Relaxed structures from a DFT study of the aqueous equilibrium [Sc(H2O)7]³⁺ + NO3⁻ ⇌ [Sc(NO3)(H2O)5]²⁺ + 2 H2O; ligand, in any protonation state: nitrate

They can include metastable forms and fragments. Learned potentials proposed many of the starting structures.

A dissolved species (12 H, 1 N, 9 O and 1 Sc atoms, charge +2, singlet), relaxed in B3LYP-D4 in a continuum of water:
23
pbc="F F F"
Sc -0.019 0.01 0.033
O 1.675 0.558 -1.437
N 2.233 -0.577 -1.349
O 1.625 -1.404 -0.597
O 3.261 -0.854 -1.929
O -0.972 0.168 -1.961
O -2.003 0.435 0.87
O -1.145 -1.898 -0.356
O 0.083 -1.098 1.959
O 1.651 0.829 1.251
O -0.291 2.212 -0.093
H -0.693 0.895 -2.541
H -1.942 0.13 -2.016
H -2.534 -0.289 1.241
H -2.137 1.206 1.447
H -1.212 -2.187 -1.281
H -0.881 -2.685 0.148
H -0.694 -1.583 2.279
H 0.849 -1.677 2.11
H 2.138 1.622 0.975
H 1.537 0.891 2.213
H 0.484 2.755 -0.31
H -1.012 2.539 -0.656

A dissolved species (14 H, 1 N, 10 O and 1 Sc atoms, charge +2, singlet), relaxed in B3LYP-D4 in a continuum of water:
26
pbc="F F F"
Sc 0.187 0.09 -0.127
O -1.795 -1.041 0.052
N -2.648 -1.247 0.974
O -3.574 -2.027 0.766
O -2.523 -0.651 2.067
O -1.091 1.488 1.068
O 2.057 -1.151 -0.006
O -1.11 1.204 -1.554
O 0.014 -1.499 -1.681
O 0.323 -0.786 1.919
O 1.456 0.848 -1.833
O 1.568 1.565 0.801
H 0.416 -1.316 -2.546
H 2.425 -1.533 -0.819
H -1.255 0.826 -2.438
H 1.637 1.558 1.77
H 2.423 0.796 -1.765
H -0.518 -0.834 2.411
H -1.726 1.013 1.645
H 1.255 1.729 -2.187
H 0.729 -1.666 1.975
H -1.984 1.456 -1.214
H -0.881 -1.834 -1.851
H -0.674 2.172 1.616
H 2.81 -0.798 0.494
H 2.477 1.637 0.467

A dissolved species (10 H, 1 N, 8 O and 1 Sc atoms, charge +2, singlet), relaxed in B3LYP-D4 in a continuum of water:
20
pbc="F F F"
Sc -0.01 0.037 0.026
O -1.538 -1.62 0.026
N -0.903 -2.346 -0.804
O -1.299 -3.423 -1.178
O 0.191 -1.831 -1.206
O 0.681 2 0.722
O 1.812 0.258 -1.092
O -1.524 0.633 1.429
O 1.06 -0.925 1.604
O -1.099 0.987 -1.552
H 1.561 2.065 1.129
H 0.601 2.76 0.121
H 2.379 1.046 -1.094
H 2.162 -0.363 -1.751
H -1.437 1.403 2.014
H -2.241 0.075 1.773
H 1.852 -1.468 1.455
H 0.633 -1.25 2.415
H -2.071 1.021 -1.557
H -0.81 0.939 -2.479

A dissolved species (12 H, 1 N, 9 O and 1 Sc atoms, charge +2, singlet), relaxed in B3LYP-D4 in a continuum of water:
23
pbc="F F F"
Sc -0.02 -0.043 -0.042
O 1.774 0.547 -1.393
N 2.309 -0.597 -1.306
O 1.646 -1.435 -0.61
O 3.361 -0.88 -1.836
O -0.792 0.011 -2.114
O -1.875 0.426 0.989
O -1.177 -1.927 -0.382
O 0.17 -1.377 1.783
O 1.473 0.901 1.289
O -0.358 2.146 -0.331
H -0.53 0.764 -2.669
H -1.728 -0.159 -2.314
H -2.367 -0.244 1.489
H -2.018 1.279 1.432
H -1.273 -2.46 0.424
H -2.036 -1.95 -0.833
H -0.187 -1.025 2.615
H 1.06 -1.706 1.993
H 1.873 1.759 1.075
H 1.366 0.875 2.254
H -1.077 2.404 -0.931
H 0.406 2.69 -0.585

A dissolved species with 12 outer waters (34 H, 1 N, 20 O and 1 Sc atoms, charge +2, singlet), relaxed in B3LYP-D4 in a continuum of water:
56
pbc="F F F"
Sc -0.902 -0.542 -0.461
O -2.366 -2.328 -0.603
N -1.815 -2.827 -1.627
O -2.207 -3.848 -2.157
O -0.814 -2.174 -2.058
O -0.438 1.421 0.257
O 0.808 -0.041 -1.744
O -2.051 -0.461 1.32
O 0.465 -1.719 0.706
O -2.297 0.429 -1.768
H 0.275 1.547 0.935
H -0.487 2.224 -0.321
H 1.549 0.402 -1.242
H 1.252 -0.788 -2.232
H -2.439 0.368 1.692
H -2.386 -1.258 1.822
H 1.401 -1.855 0.381
H 0.538 -1.446 1.661
H -2.814 1.174 -1.332
H -1.839 0.85 -2.537
O 4.81 2.511 -1.202
H 4.464 3.201 -1.791
H 5.287 2.999 -0.512
O -2.783 -2.69 2.561
H -2.084 -3.301 2.216
H -2.645 -2.659 3.52
O 2.867 0.817 -0.26
H 3.553 1.457 -0.567
H 2.524 1.144 0.601
O 2.978 -1.877 -0.163
H 3.658 -2.284 0.396
H 3.139 -0.898 -0.145
O 2.228 -2.075 -2.802
H 2.926 -1.777 -3.405
H 2.669 -2.173 -1.928
O -0.887 3.482 -1.419
H -0.383 4.309 -1.435
H -0.72 3.034 -2.281
O -0.555 1.671 -3.451
H 0.122 1.087 -3.041
H -0.406 1.649 -4.408
O -3.428 2.538 -0.622
H -3.368 2.372 0.345
H -2.641 3.084 -0.831
O -3.148 1.882 2.112
H -2.551 2.469 2.604
H -3.959 1.842 2.644
O 0.667 -0.869 3.247
H 1.231 -1.374 3.854
H -0.202 -0.824 3.678
O 1.53 1.473 2.076
H 1.669 2.211 2.688
H 1.288 0.692 2.627
O -0.799 -4.179 1.371
H -0.205 -4.665 1.963
H -0.279 -3.406 1.067

A dissolved species with 12 outer waters (36 H, 1 N, 21 O and 1 Sc atoms, charge +2, singlet), relaxed in B3LYP-D4 in a continuum of water:
59
pbc="F F F"
Sc 0.273 -0.447 0.153
O 2.579 -0.855 -0.612
N 2.486 -2.06 -0.279
O 1.372 -2.399 0.243
O 3.386 -2.869 -0.437
O 0.226 -0.596 -2.014
O -1.574 0.802 0.161
O -1.316 -1.939 -0.241
O -0.633 -0.943 2.158
O 1.755 0.089 1.784
O 1.016 1.589 -0.422
H 0.497 0.208 -2.532
H -0.585 -0.957 -2.449
H -2.315 0.4 0.678
H -1.406 1.693 0.562
H -1.702 -2.053 -1.134
H -1.252 -2.829 0.199
H -1.612 -1.022 2.126
H -0.291 -1.768 2.601
H 2.515 0.645 1.472
H 1.322 0.612 2.499
H 0.579 2.304 0.095
H 0.938 1.821 -1.388
O 3.016 2.277 -4.626
H 2.858 2.103 -5.568
H 3.32 3.198 -4.597
O 3.598 1.742 0.677
H 2.831 1.918 0.092
H 3.729 2.564 1.174
O -1.563 2.638 -4.017
H -2.132 2.123 -3.395
H -1.765 3.569 -3.835
O -2.95 1.026 -2.272
H -3.867 1.262 -2.062
H -2.473 1.019 -1.41
O -1.022 -4.263 1.061
H -0.511 -3.984 1.856
H -1.843 -4.643 1.407
O 0.827 1.781 -3.053
H 0.01 2.169 -3.46
H 1.592 1.989 -3.641
O 0.373 -3.195 3.215
H 1.332 -2.93 3.229
H 0.138 -3.418 4.128
O -3.327 -0.557 1.743
H -3.898 -1.212 1.312
H -3.886 -0.113 2.4
O 0.048 1.413 3.468
H 0.069 1.514 4.431
H -0.442 0.583 3.282
O -2.173 -1.528 -2.814
H -2.634 -0.656 -2.772
H -2.399 -1.937 -3.662
O 2.865 -2.168 3.027
H 2.544 -1.328 2.626
H 3.285 -1.909 3.86
O -0.552 3.002 1.316
H -0.363 2.623 2.207
H -0.889 3.9 1.45
